Relaxed structures: R-3m Ca2AsI(0001) on F-43m InP(111)A

4 cells of Ca2AsI(0001) on 4 of InP(111)A, with [11-20] along [10-1]; the film is strained by −4.8% and −4.8% in the plane and +3.6% along its normal. The learned potential PET-MAD placed the film on the substrate, for up to three pairs of terminations. DFT then relaxed up to 6 Å on each side of the interface, with the rest of the substrate held and the rest of the film rigid, and the same atoms of each slab alone.

The interface (12 As, 24 Ca, 12 I, 28 In and 28 P atoms), relaxed in r2SCAN+rVV10:
104
Lattice="8.3241 0 0 4.162 7.2089 0 0 0 60.48" pbc="T T F"
P 4.209 2.432 7.013
P 8.28 2.431 7.01
P 6.242 5.951 7.01
In 0.385 0.223 8.111
In 3.786 0.215 8.104
In 2.081 3.165 8.11
In 6.245 3.604 8.086
P 6.245 3.603 10.647
P 10.407 3.626 10.62
P 8.344 7.197 10.619
P 12.468 7.197 10.621
In 2.082 1.201 11.486
In 6.243 1.217 11.471
In 4.178 4.798 11.471
In 8.311 4.798 11.47
P 2.081 1.202 14.027
P 6.243 1.202 14.027
P 4.162 4.806 14.027
P 8.324 4.806 14.027
In 4.162 2.403 14.876
In 8.324 2.403 14.876
In 6.243 6.007 14.876
In 10.405 6.007 14.876
P 4.162 2.403 17.425
P 8.324 2.403 17.425
P 6.243 6.007 17.425
P 10.405 6.007 17.425
In 0 0 18.274
In 4.162 0 18.274
In 2.081 3.604 18.274
In 6.243 3.604 18.274
P 0 0 20.823
P 4.162 0 20.823
P 2.081 3.604 20.823
P 6.243 3.604 20.823
In 2.081 1.202 21.673
In 6.243 1.202 21.673
In 4.162 4.806 21.673
In 8.324 4.806 21.673
P 2.081 1.202 24.221
P 6.243 1.202 24.221
P 4.162 4.806 24.221
P 8.324 4.806 24.221
In 4.15 2.407 25.016
In 10.396 6.011 24.988
In 6.236 6.002 25.086
In 8.352 2.395 25.193
P 10.337 6.079 27.492
P 4.084 2.514 27.564
P 6.141 5.912 27.693
P 8.571 2.272 27.816
In 4.061 0.058 27.977
In 6.371 3.411 28.163
In 10.548 3.879 28.815
In 4.015 6.945 28.865
P 3.416 5.192 30.701
I 6.064 1.875 30.822
I 1.964 1.262 30.902
Ca 3.867 2.832 32.914
Ca 10.179 6.33 32.938
Ca 5.813 6.237 33.014
Ca 8.085 2.64 33.085
As 3.844 0.306 34.395
As 5.964 3.884 34.535
As 10.12 3.938 34.523
As 8.017 0.28 34.59
Ca 1.817 1.503 36
Ca 5.897 1.476 36.003
Ca 8.03 5.148 35.986
Ca 3.876 5.085 36.055
I 3.863 2.7 38.326
I 8.025 2.7 38.326
I 5.944 6.304 38.326
I 10.107 6.304 38.326
Ca 3.864 0.293 40.639
Ca 8.027 0.293 40.639
Ca 5.946 3.898 40.639
Ca 10.107 3.898 40.639
As 1.784 1.495 42.16
As 5.946 1.495 42.16
As 3.865 5.099 42.16
As 8.027 5.099 42.16
Ca 3.865 2.695 43.68
Ca 8.027 2.695 43.68
Ca 5.946 6.299 43.68
Ca 10.108 6.299 43.68
I 3.863 0.297 45.993
I 8.025 0.297 45.993
I 5.944 3.901 45.993
I 10.107 3.901 45.993
Ca 1.782 1.436 48.249
Ca 5.944 1.436 48.249
Ca 3.863 5.153 48.316
Ca 8.025 5.153 48.316
As 3.864 2.688 49.683
As 8.026 2.688 49.683
As 5.946 6.301 49.913
As 10.108 6.301 49.913
Ca 5.945 3.776 51.236
Ca 10.107 3.776 51.236
Ca 3.863 0.427 51.41
Ca 8.025 0.427 51.41
I 1.78 1.638 53.505
I 5.942 1.638 53.505

The strained slab of R-3m Ca2AsI(0001) alone (12 As, 24 Ca and 12 I atoms), relaxed in r2SCAN+rVV10:
48
Lattice="8.3241 0 0 4.162 7.2089 0 0 0 35.84" pbc="T T F"
I 1.763 1.342 6.574
I 5.922 1.342 6.575
Ca 3.842 2.552 8.682
Ca 8.005 2.551 8.681
Ca 5.922 6.412 8.86
Ca 10.084 6.412 8.86
As 5.925 3.889 10.156
As 10.086 3.889 10.156
As 3.842 0.291 10.394
As 8.004 0.291 10.394
Ca 3.845 5.042 11.739
Ca 8.007 5.042 11.739
Ca 1.763 1.543 11.811
Ca 5.925 1.543 11.811
I 3.843 2.69 14.088
I 8.005 2.69 14.088
I 5.924 6.295 14.088
I 10.086 6.295 14.088
Ca 3.844 0.284 16.4
Ca 8.006 0.284 16.4
Ca 5.925 3.889 16.4
Ca 10.087 3.889 16.4
As 1.764 1.486 17.921
As 5.926 1.486 17.921
As 3.845 5.09 17.921
As 8.007 5.09 17.921
Ca 3.845 2.686 19.441
Ca 8.007 2.686 19.441
Ca 5.926 6.29 19.441
Ca 10.088 6.29 19.441
I 3.843 0.287 21.754
I 8.005 0.287 21.754
I 5.924 3.892 21.754
I 10.086 3.892 21.754
Ca 1.762 1.427 24.01
Ca 5.924 1.427 24.01
Ca 3.842 5.144 24.077
Ca 8.005 5.144 24.077
As 3.843 2.678 25.444
As 8.005 2.678 25.444
As 5.925 6.291 25.674
As 10.087 6.291 25.674
Ca 5.924 3.767 26.997
Ca 10.086 3.767 26.997
Ca 3.842 0.417 27.171
Ca 8.004 0.417 27.171
I 1.759 1.629 29.266
I 5.921 1.629 29.266

The interface (12 As, 24 Ca, 12 I, 28 In and 28 P atoms), relaxed in r2SCAN+rVV10:
104
Lattice="8.3241 0 0 4.162 7.2089 0 0 0 61.44" pbc="T T F"
In 2.091 1.187 6.797
P 10.403 6.005 7.875
P 4.055 2.339 8.092
P 8.444 2.329 8.084
P 6.247 6.134 8.096
In 6.249 3.601 8.608
In 10.407 3.769 9.018
In 8.472 7.127 9.023
In 12.339 7.119 9.019
P 6.243 3.603 11.303
P 2.084 3.61 11.548
P 4.159 7.205 11.547
P 8.328 7.207 11.549
In 2.081 1.202 12.316
In 6.243 1.202 12.316
In 4.162 4.806 12.316
In 8.324 4.806 12.316
P 2.081 1.202 14.865
P 6.243 1.202 14.865
P 4.162 4.806 14.865
P 8.324 4.806 14.865
In 4.162 2.403 15.715
In 8.324 2.403 15.715
In 6.243 6.007 15.715
In 10.405 6.007 15.715
P 4.162 2.403 18.263
P 8.324 2.403 18.263
P 6.243 6.007 18.263
P 10.405 6.007 18.263
In 0 0 19.113
In 4.162 0 19.113
In 2.081 3.604 19.113
In 6.243 3.604 19.113
P 0 0 21.662
P 4.162 0 21.662
P 2.081 3.604 21.662
P 6.243 3.604 21.662
In 2.081 1.202 22.511
In 6.243 1.202 22.511
In 4.162 4.806 22.511
In 8.324 4.806 22.511
P 2.066 1.211 25.051
P 6.242 1.214 25.05
P 4.16 4.825 25.06
P 8.325 4.819 25.082
In 4.152 2.411 25.868
In 8.314 2.393 25.957
In 6.224 6.034 25.953
In 10.421 6.038 25.957
P 8.304 2.123 28.53
P 4.145 2.41 28.468
P 5.983 6.163 28.54
P 10.674 6.185 28.547
In 8.323 7.036 28.617
In 6.38 3.701 28.656
In 10.235 3.713 28.655
I 6.15 3.708 32.014
I 10.319 3.71 32.016
Ca 4.071 2.526 34.097
Ca 8.232 2.522 34.087
Ca 6.15 5.915 34.233
Ca 10.318 5.914 34.235
As 1.987 1.206 35.577
As 6.15 1.206 35.578
As 4.07 4.814 35.775
As 8.232 4.813 35.769
Ca 4.066 0.048 37.145
Ca 8.229 0.05 37.147
Ca 6.15 3.567 37.201
Ca 10.309 3.567 37.201
I 4.068 2.409 39.489
I 8.23 2.409 39.489
I 6.149 6.013 39.489
I 10.311 6.013 39.489
Ca 1.988 1.211 41.802
Ca 6.15 1.211 41.802
Ca 4.069 4.815 41.802
Ca 8.231 4.815 41.802
As 4.07 0.009 43.323
As 8.232 0.009 43.323
As 6.151 3.614 43.323
As 10.313 3.614 43.323
Ca 4.07 2.414 44.843
Ca 8.232 2.414 44.843
Ca 6.151 6.018 44.843
Ca 10.313 6.018 44.843
I 1.987 1.208 47.156
I 6.149 1.208 47.156
I 4.068 4.812 47.156
I 8.23 4.812 47.156
Ca 6.149 3.673 49.412
Ca 10.311 3.673 49.412
Ca 8.23 7.164 49.479
Ca 12.392 7.164 49.479
As 4.069 2.421 50.846
As 8.23 2.421 50.846
As 6.15 6.017 51.076
As 10.312 6.017 51.076
Ca 1.988 1.333 52.399
Ca 6.15 1.333 52.399
Ca 4.067 4.682 52.573
Ca 8.229 4.682 52.573
I 6.146 3.471 54.668
I 10.309 3.471 54.668
